Relaxed structures from a DFT study of Ni(EtCp)2 adsorbed on bare Cu(111)

They can include metastable forms and reference structures, such as a clean host or a free molecule. Learned potentials proposed many of the starting structures, and made any amorphous part.

A slab (C14Cu108H18Ni, net moment 1.5 μB), relaxed in rev-vdW-DF2 with the first 54 atoms held:
141
Lattice="13.2553 0 0 -6.6277 11.4794 0 0 0 30.399" pbc="T T F"
Cu 2.946 0 5.066
Cu 7.364 0 5.066
Cu 11.783 0 5.066
Cu 0.737 1.276 5.066
Cu 5.155 1.276 5.066
Cu 9.574 1.276 5.066
Cu -1.473 2.551 5.066
Cu 2.946 2.551 5.066
Cu 7.364 2.551 5.066
Cu 0.737 3.826 5.066
Cu 5.155 3.826 5.066
Cu 9.574 3.826 5.066
Cu -1.473 5.102 5.066
Cu 2.946 5.102 5.066
Cu 7.364 5.102 5.066
Cu -3.682 6.378 5.066
Cu 0.737 6.378 5.066
Cu 5.155 6.378 5.066
Cu -1.473 7.654 5.066
Cu 2.946 7.654 5.066
Cu 7.364 7.654 5.066
Cu -3.682 8.928 5.066
Cu 0.737 8.928 5.066
Cu 5.155 8.928 5.066
Cu -5.891 10.204 5.066
Cu -1.473 10.204 5.066
Cu 2.946 10.204 5.066
Cu 1.473 0 7.15
Cu 5.891 0 7.15
Cu 10.309 0 7.15
Cu -0.737 1.276 7.15
Cu 3.682 1.276 7.15
Cu 8.1 1.276 7.15
Cu 1.473 2.551 7.15
Cu 5.891 2.551 7.15
Cu 10.309 2.551 7.15
Cu -0.737 3.826 7.15
Cu 3.682 3.826 7.15
Cu 8.1 3.826 7.15
Cu -2.946 5.102 7.15
Cu 1.473 5.102 7.15
Cu 5.891 5.102 7.15
Cu -0.737 6.378 7.15
Cu 3.682 6.378 7.15
Cu 8.1 6.378 7.15
Cu -2.946 7.654 7.15
Cu 1.473 7.654 7.15
Cu 5.891 7.654 7.15
Cu -5.155 8.928 7.15
Cu -0.737 8.928 7.15
Cu 3.682 8.928 7.15
Cu -2.946 10.204 7.15
Cu 1.473 10.204 7.15
Cu 5.891 10.204 7.15
Cu 2.199 1.257 9.221
Cu 6.616 1.262 9.214
Cu 11.036 1.261 9.213
Cu -0.011 2.532 9.221
Cu 4.407 2.534 9.22
Cu 8.823 2.537 9.214
Cu 2.196 3.807 9.218
Cu 6.616 3.812 9.22
Cu 11.035 3.808 9.22
Cu -0.013 5.08 9.215
Cu 4.407 5.082 9.216
Cu 8.827 5.085 9.221
Cu -2.219 6.358 9.218
Cu 2.199 6.357 9.215
Cu 6.62 6.361 9.218
Cu -0.011 7.635 9.216
Cu 4.409 7.634 9.215
Cu 8.829 7.636 9.22
Cu -2.221 8.911 9.218
Cu 2.205 8.915 9.244
Cu 6.62 8.913 9.217
Cu -4.426 10.187 9.22
Cu -0.012 10.187 9.214
Cu 4.4 10.188 9.228
Cu -2.22 11.464 9.219
Cu 2.202 11.456 9.227
Cu 6.621 11.461 9.214
Cu 0.723 1.251 11.295
Cu 5.136 1.251 11.292
Cu 9.56 1.268 11.27
Cu 2.929 2.523 11.291
Cu 7.348 2.528 11.29
Cu 11.769 2.53 11.296
Cu 0.72 3.799 11.293
Cu 5.14 3.798 11.292
Cu 9.559 3.804 11.293
Cu -1.488 5.076 11.291
Cu 2.931 5.063 11.288
Cu 7.351 5.075 11.292
Cu 0.717 6.344 11.273
Cu 5.15 6.338 11.282
Cu 9.559 6.352 11.292
Cu -1.495 7.626 11.286
Cu 2.941 7.595 11.281
Cu 7.351 7.626 11.292
Cu -3.699 8.902 11.294
Cu 0.703 8.904 11.281
Cu 5.148 8.898 11.268
Cu -1.497 10.179 11.288
Cu 2.925 10.189 11.348
Cu 7.35 10.179 11.29
Cu -3.7 11.453 11.293
Cu 0.706 11.465 11.268
Cu 5.152 11.47 11.269
H 0.554 6.499 13.768
H 4.856 9.289 13.82
C 2.771 10.154 13.808
H 2.952 11.226 13.753
C 3.781 9.134 13.906
C 1.51 9.541 14.126
C 3.133 7.904 14.233
H 0.559 10.065 14.192
H -1.109 8.281 14.318
H 3.625 6.942 14.367
C 1.725 8.15 14.388
C 0.691 7.11 14.687
H 11.728 0.146 14.837
C -0.664 7.665 15.116
H -1.366 6.848 15.326
H 1.088 6.411 15.442
H -0.123 0.874 15.633
C 12.125 0.472 15.809
Ni 2.818 9.286 15.823
H -0.575 8.287 16.021
H 11.496 1.3 16.169
H 6.203 9.999 16.433
C 5.546 10.798 16.813
H 9.396 0.433 17.003
C 4.216 10.2 17.173
C 2.952 10.87 17.25
H 4.751 8.061 17.59
C 3.99 8.838 17.562
C 1.965 9.932 17.679
H 6.022 11.155 17.746
H 0.906 10.137 17.815
C 2.609 8.673 17.873
H 2.127 7.748 18.182

A slab (C14Cu108H18Ni, net moment 1.7 μB), relaxed in vdW-DF2 with the first 54 atoms held:
141
Lattice="13.7917 0 0 -6.8958 11.9439 0 0 0 31.629" pbc="T T F"
Cu 3.065 0 5.271
Cu 7.662 0 5.271
Cu 12.259 0 5.271
Cu 0.766 1.327 5.271
Cu 5.363 1.327 5.271
Cu 9.961 1.327 5.271
Cu -1.533 2.655 5.271
Cu 3.065 2.655 5.271
Cu 7.662 2.655 5.271
Cu 0.767 3.981 5.271
Cu 5.363 3.981 5.271
Cu 9.961 3.981 5.271
Cu -1.533 5.308 5.271
Cu 3.065 5.308 5.271
Cu 7.662 5.308 5.271
Cu -3.831 6.636 5.271
Cu 0.766 6.636 5.271
Cu 5.363 6.636 5.271
Cu -1.533 7.963 5.271
Cu 3.065 7.963 5.271
Cu 7.662 7.963 5.271
Cu -3.831 9.289 5.271
Cu 0.767 9.289 5.271
Cu 5.363 9.289 5.271
Cu -6.13 10.617 5.271
Cu -1.533 10.617 5.271
Cu 3.065 10.617 5.271
Cu 1.533 0 7.439
Cu 6.13 0 7.439
Cu 10.726 0 7.439
Cu -0.766 1.327 7.439
Cu 3.831 1.327 7.439
Cu 8.428 1.327 7.439
Cu 1.533 2.655 7.439
Cu 6.13 2.655 7.439
Cu 10.726 2.655 7.439
Cu -0.766 3.981 7.439
Cu 3.831 3.981 7.439
Cu 8.428 3.981 7.439
Cu -3.065 5.308 7.439
Cu 1.533 5.308 7.439
Cu 6.13 5.308 7.439
Cu -0.767 6.636 7.439
Cu 3.831 6.636 7.439
Cu 8.428 6.636 7.439
Cu -3.065 7.963 7.439
Cu 1.533 7.963 7.439
Cu 6.13 7.963 7.439
Cu -5.363 9.289 7.439
Cu -0.767 9.289 7.439
Cu 3.831 9.289 7.439
Cu -3.065 10.617 7.439
Cu 1.533 10.617 7.439
Cu 6.13 10.617 7.439
Cu 2.282 1.298 9.591
Cu 6.878 1.303 9.586
Cu 11.477 1.3 9.588
Cu -0.017 2.624 9.591
Cu 4.58 2.626 9.591
Cu 9.177 2.628 9.588
Cu 2.281 3.951 9.589
Cu 6.879 3.955 9.591
Cu 11.476 3.952 9.591
Cu -0.019 5.276 9.586
Cu 4.581 5.279 9.588
Cu 9.178 5.281 9.591
Cu -2.315 6.606 9.589
Cu 2.282 6.603 9.584
Cu 6.882 6.608 9.589
Cu -0.018 7.933 9.586
Cu 4.584 7.933 9.585
Cu 9.18 7.934 9.591
Cu -2.316 9.262 9.589
Cu 2.284 9.262 9.598
Cu 6.884 9.262 9.587
Cu -4.612 10.589 9.591
Cu -0.018 10.59 9.585
Cu 4.581 10.59 9.589
Cu -2.316 11.917 9.589
Cu 2.282 11.917 9.588
Cu 6.882 11.915 9.588
Cu 9.938 1.293 11.744
Cu 3.042 5.259 11.749
Cu 0.739 6.587 11.734
Cu 5.345 6.587 11.748
Cu -1.561 7.921 11.749
Cu 3.048 7.9 11.733
Cu 0.731 9.249 11.737
Cu 5.346 9.246 11.732
Cu 3.041 10.583 11.745
Cu 0.734 11.909 11.735
Cu 5.345 11.908 11.745
Cu 0.742 1.285 11.755
Cu 5.338 1.285 11.753
Cu 3.04 2.611 11.752
Cu 7.638 2.613 11.752
Cu 12.235 2.613 11.757
Cu 0.741 3.937 11.752
Cu 5.34 3.938 11.753
Cu 9.937 3.941 11.754
Cu -1.558 5.266 11.752
Cu 7.639 5.266 11.752
Cu 9.937 6.594 11.753
Cu 7.639 7.92 11.753
Cu -3.856 9.248 11.755
Cu -1.561 10.575 11.752
Cu 7.638 10.575 11.754
Cu -3.856 11.901 11.753
H 0.624 6.689 14.428
H 2.867 11.469 14.697
H 4.828 9.604 14.762
C 2.73 10.405 14.815
C 3.769 9.419 14.864
C 1.479 9.734 15.016
H 0.513 10.212 15.049
C 3.156 8.147 15.09
H -1.127 8.36 15.09
H 3.672 7.203 15.18
C 1.734 8.333 15.195
C 0.722 7.227 15.383
C -0.677 7.693 15.831
H -1.342 6.835 15.946
H 1.119 6.494 16.094
H 5.19 11.735 16.214
H -0.631 8.224 16.786
Ni 2.755 9.473 16.834
C 12.344 0.16 17.209
H 13.343 0.597 17.157
H 11.644 0.96 17.463
H 6.139 10.196 17.98
H 9.493 0.068 18.335
C 5.412 10.967 18.254
C 4.062 10.314 18.45
C 2.78 10.961 18.493
H 4.601 8.159 18.728
C 3.836 8.92 18.701
C 1.781 9.975 18.768
C 2.434 8.709 18.895
H 0.721 10.155 18.852
H 1.955 7.764 19.096
H 5.746 11.368 19.22

The free adsorbate (C14H18Ni, net moment 2 μB), relaxed in rev-vdW-DF2:
33
C14H18Ni
Ni -0.17 -0.53 -0.856
C 0.106 -1.819 0.862
C -1.132 -1.115 1.007
C -1.493 -0.2 2.14
C -2.535 0.862 1.787
C -1.959 -1.494 -0.097
C -1.241 -2.424 -0.906
C 0.038 -2.626 -0.312
H 0.955 -1.746 1.539
H -0.577 0.287 2.513
H -1.87 -0.809 2.982
H -2.735 1.515 2.648
H -2.191 1.489 0.952
H -3.489 0.404 1.491
H -2.962 -1.126 -0.297
H -1.598 -2.879 -1.826
H 0.829 -3.264 -0.697
C 0.296 1.594 -0.893
C 1.503 0.852 -1.091
C 2.742 0.889 -0.246
C 2.511 1.33 1.199
C 1.331 0.086 -2.287
C 0.038 0.359 -2.823
C -0.604 1.291 -1.959
H 0.093 2.268 -0.065
H 3.215 -0.107 -0.261
H 3.473 1.572 -0.717
H 1.793 0.666 1.703
H 2.112 2.354 1.247
H 3.451 1.314 1.769
H 2.067 -0.596 -2.708
H -0.389 -0.083 -3.72
H -1.609 1.687 -2.078

The free adsorbate (C14H18Ni, net moment 2 μB), relaxed in vdW-DF2:
33
C14H18Ni
Ni -0.176 -0.552 -0.885
C 0.044 -1.914 0.881
C -1.175 -1.174 1.044
C -1.504 -0.266 2.207
C -2.462 0.897 1.872
C -2.029 -1.53 -0.052
C -1.346 -2.481 -0.874
C -0.063 -2.72 -0.296
H 0.893 -1.873 1.546
H -0.572 0.137 2.617
H -1.95 -0.867 3.01
H -2.65 1.505 2.759
H -2.04 1.541 1.097
H -3.425 0.527 1.514
H -3.02 -1.144 -0.234
H -1.728 -2.926 -1.778
H 0.696 -3.38 -0.684
C 0.308 1.654 -1.013
C 1.534 0.923 -1.141
C 2.762 1.028 -0.265
C 2.477 1.339 1.22
C 1.416 0.111 -2.317
C 0.137 0.346 -2.911
C -0.551 1.301 -2.102
H 0.068 2.355 -0.228
H 3.331 0.095 -0.34
H 3.416 1.812 -0.668
H 1.86 0.56 1.672
H 1.953 2.291 1.333
H 3.41 1.407 1.783
H 2.174 -0.562 -2.689
H -0.245 -0.121 -3.805
H -1.545 1.681 -2.273

A slab (C14Cu108H18Ni), relaxed in rev-vdW-DF2 with the first 54 atoms held:
141
Lattice="13.2553 0 0 -6.6277 11.4794 0 0 0 30.399" pbc="T T F"
Cu 2.946 0 5.066
Cu 7.364 0 5.066
Cu 11.783 0 5.066
Cu 0.737 1.276 5.066
Cu 5.155 1.276 5.066
Cu 9.574 1.276 5.066
Cu -1.473 2.551 5.066
Cu 2.946 2.551 5.066
Cu 7.364 2.551 5.066
Cu 0.737 3.826 5.066
Cu 5.155 3.826 5.066
Cu 9.574 3.826 5.066
Cu -1.473 5.102 5.066
Cu 2.946 5.102 5.066
Cu 7.364 5.102 5.066
Cu -3.682 6.378 5.066
Cu 0.737 6.378 5.066
Cu 5.155 6.378 5.066
Cu -1.473 7.654 5.066
Cu 2.946 7.654 5.066
Cu 7.364 7.654 5.066
Cu -3.682 8.928 5.066
Cu 0.737 8.928 5.066
Cu 5.155 8.928 5.066
Cu -5.891 10.204 5.066
Cu -1.473 10.204 5.066
Cu 2.946 10.204 5.066
Cu 1.473 0 7.15
Cu 5.891 0 7.15
Cu 10.309 0 7.15
Cu -0.737 1.276 7.15
Cu 3.682 1.276 7.15
Cu 8.1 1.276 7.15
Cu 1.473 2.551 7.15
Cu 5.891 2.551 7.15
Cu 10.309 2.551 7.15
Cu -0.737 3.826 7.15
Cu 3.682 3.826 7.15
Cu 8.1 3.826 7.15
Cu -2.946 5.102 7.15
Cu 1.473 5.102 7.15
Cu 5.891 5.102 7.15
Cu -0.737 6.378 7.15
Cu 3.682 6.378 7.15
Cu 8.1 6.378 7.15
Cu -2.946 7.654 7.15
Cu 1.473 7.654 7.15
Cu 5.891 7.654 7.15
Cu -5.155 8.928 7.15
Cu -0.737 8.928 7.15
Cu 3.682 8.928 7.15
Cu -2.946 10.204 7.15
Cu 1.473 10.204 7.15
Cu 5.891 10.204 7.15
Cu 2.208 1.26 9.208
Cu 11.046 1.255 9.206
Cu -0.003 2.532 9.213
Cu 8.819 2.53 9.221
Cu 2.205 3.817 9.215
Cu 6.609 3.799 9.214
Cu 11.049 3.804 9.21
Cu -0.008 5.085 9.213
Cu 4.404 5.08 9.207
Cu 8.846 5.075 9.188
Cu -2.222 6.359 9.209
Cu 2.202 6.361 9.219
Cu 6.612 6.351 9.209
Cu -0.019 7.639 9.211
Cu 8.809 7.619 9.228
Cu 4.393 7.653 9.187
Cu -2.213 8.929 9.248
Cu 2.187 8.925 9.206
Cu 6.62 8.887 9.236
Cu -4.425 10.178 9.21
Cu 4.415 10.193 9.205
Cu 2.177 11.467 9.233
Cu 6.625 11.457 9.214
Cu 6.602 1.25 9.273
Cu 4.426 2.54 9.264
Cu -0.027 10.206 9.264
Cu -2.197 11.468 9.286
Cu 7.452 5.042 11.224
Cu 5.053 6.431 11.214
Cu -3.742 11.451 11.249
Cu 0.719 1.246 11.284
Cu 9.605 1.257 11.261
Cu 11.793 2.519 11.288
Cu 2.901 2.553 11.27
Cu 7.372 2.554 11.288
Cu 0.722 3.807 11.288
Cu 9.611 3.782 11.274
Cu -1.476 5.066 11.287
Cu 2.921 5.089 11.302
Cu 0.718 6.347 11.291
Cu 9.582 6.338 11.284
Cu -1.492 7.591 11.278
Cu 2.897 7.652 11.274
Cu -3.743 8.862 11.268
Cu 0.723 8.875 11.257
Cu 5.131 8.923 11.284
Cu 7.336 10.147 11.28
Cu 2.957 10.174 11.259
Cu 5.153 11.452 11.289
Cu 5.096 1.332 11.397
Cu 5.164 3.901 11.365
Cu 7.302 7.545 11.39
Cu -1.521 10.123 11.42
Cu 0.759 11.449 11.362
Ni 6.096 5.489 13.048
C 6.7 0.96 13.472
C 0.358 11.042 13.489
H -4.082 11.399 13.514
C 5.277 1.126 13.592
H 7.436 1.757 13.594
C -0.9 10.346 13.651
H 1.334 10.604 13.701
H -3.534 8.944 13.839
C -1.935 11.308 13.779
H 4.79 2.064 13.859
H 9.169 3.771 13.878
H -0.983 9.294 13.919
H 9.22 6.282 14.239
C -3.335 11.074 14.273
H 4.258 7.139 14.49
H 6.876 7.833 14.513
C 5.098 6.462 14.619
C 6.481 6.825 14.623
C -3.64 9.64 14.691
H 4.106 4.458 14.821
C 5.021 5.045 14.788
C 7.271 5.638 14.817
C 9.387 4.216 14.865
C 6.358 4.541 14.915
H 10.48 4.268 14.967
C 8.763 5.603 14.981
H 3.125 0.277 15.127
H 6.629 3.501 15.077
H -4.674 9.559 15.056
H -2.967 9.301 15.492
H 9.008 3.532 15.641
H 9.008 6.032 15.971

A slab (C14Cu108H18Ni), relaxed in vdW-DF2 with the first 54 atoms held:
141
Lattice="13.7917 0 0 -6.8958 11.9439 0 0 0 31.629" pbc="T T F"
Cu 3.065 0 5.271
Cu 7.662 0 5.271
Cu 12.259 0 5.271
Cu 0.766 1.327 5.271
Cu 5.363 1.327 5.271
Cu 9.961 1.327 5.271
Cu -1.533 2.655 5.271
Cu 3.065 2.655 5.271
Cu 7.662 2.655 5.271
Cu 0.767 3.981 5.271
Cu 5.363 3.981 5.271
Cu 9.961 3.981 5.271
Cu -1.533 5.308 5.271
Cu 3.065 5.308 5.271
Cu 7.662 5.308 5.271
Cu -3.831 6.636 5.271
Cu 0.766 6.636 5.271
Cu 5.363 6.636 5.271
Cu -1.533 7.963 5.271
Cu 3.065 7.963 5.271
Cu 7.662 7.963 5.271
Cu -3.831 9.289 5.271
Cu 0.767 9.289 5.271
Cu 5.363 9.289 5.271
Cu -6.13 10.617 5.271
Cu -1.533 10.617 5.271
Cu 3.065 10.617 5.271
Cu 1.533 0 7.439
Cu 6.13 0 7.439
Cu 10.726 0 7.439
Cu -0.766 1.327 7.439
Cu 3.831 1.327 7.439
Cu 8.428 1.327 7.439
Cu 1.533 2.655 7.439
Cu 6.13 2.655 7.439
Cu 10.726 2.655 7.439
Cu -0.766 3.981 7.439
Cu 3.831 3.981 7.439
Cu 8.428 3.981 7.439
Cu -3.065 5.308 7.439
Cu 1.533 5.308 7.439
Cu 6.13 5.308 7.439
Cu -0.767 6.636 7.439
Cu 3.831 6.636 7.439
Cu 8.428 6.636 7.439
Cu -3.065 7.963 7.439
Cu 1.533 7.963 7.439
Cu 6.13 7.963 7.439
Cu -5.363 9.289 7.439
Cu -0.767 9.289 7.439
Cu 3.831 9.289 7.439
Cu -3.065 10.617 7.439
Cu 1.533 10.617 7.439
Cu 6.13 10.617 7.439
Cu 2.294 1.305 9.575
Cu 11.489 1.295 9.574
Cu -0.005 2.624 9.583
Cu 9.176 2.621 9.583
Cu 6.874 3.946 9.587
Cu 11.499 3.949 9.576
Cu 2.293 3.959 9.58
Cu -0.009 5.283 9.582
Cu 4.58 5.277 9.581
Cu 9.201 5.268 9.555
Cu -2.316 6.608 9.577
Cu 2.286 6.613 9.585
Cu 6.874 6.596 9.59
Cu -0.026 7.94 9.575
Cu 9.154 7.919 9.604
Cu 4.563 7.955 9.553
Cu 6.885 9.235 9.613
Cu -2.314 9.275 9.595
Cu 2.269 9.283 9.569
Cu -4.61 10.582 9.578
Cu -0.026 10.617 9.636
Cu 4.589 10.599 9.573
Cu 2.252 11.924 9.614
Cu 6.89 11.911 9.585
Cu 6.858 1.283 9.664
Cu 4.612 2.645 9.663
Cu -2.294 11.94 9.656
Cu 0.747 1.28 11.749
Cu 9.996 1.286 11.72
Cu 7.682 2.625 11.709
Cu 3.009 2.652 11.735
Cu 0.74 3.945 11.749
Cu 10.019 3.905 11.728
Cu 7.795 5.203 11.697
Cu -1.538 5.259 11.749
Cu 3.01 5.281 11.744
Cu 9.977 6.586 11.74
Cu 5.198 6.708 11.68
Cu -1.562 7.896 11.737
Cu 2.979 7.961 11.731
Cu -3.902 9.21 11.727
Cu 0.731 9.217 11.713
Cu 5.331 9.284 11.741
Cu 7.632 10.54 11.746
Cu 3.069 10.57 11.72
Cu -3.9 11.904 11.705
Cu 12.274 2.6 11.752
Cu 0.73 6.592 11.753
Cu -1.597 10.527 11.783
Cu 5.361 11.901 11.751
Cu 5.279 1.407 11.901
Cu 5.401 4.114 11.877
Cu 7.578 7.811 11.887
Cu 0.786 11.871 11.875
Ni 6.449 5.901 13.534
C 6.895 1.197 14.181
H 7.541 2.064 14.195
H -3.983 11.686 14.249
C 0.436 11.78 14.195
C 5.477 1.211 14.351
H 1.456 11.459 14.355
H 9.613 4.164 14.518
C -0.728 10.965 14.452
H 4.885 2.093 14.552
H -3.244 9.282 14.554
H -0.702 9.902 14.641
C -1.856 11.803 14.581
H 9.597 6.682 14.893
C -3.252 11.422 15.028
H 4.612 7.492 15.154
H 7.216 8.206 15.197
C 5.452 6.824 15.251
C 6.833 7.198 15.264
H 4.489 4.805 15.401
C 5.389 5.401 15.376
C 7.636 6.012 15.428
C -3.442 9.94 15.406
C 9.796 4.608 15.501
C 6.733 4.904 15.491
H 7.005 3.87 15.624
H 10.877 4.688 15.632
C 9.138 5.996 15.614
H -4.469 9.761 15.731
H 3.379 0.105 15.888
H -2.773 9.648 16.22
H 9.415 3.921 16.261
H 9.361 6.415 16.605
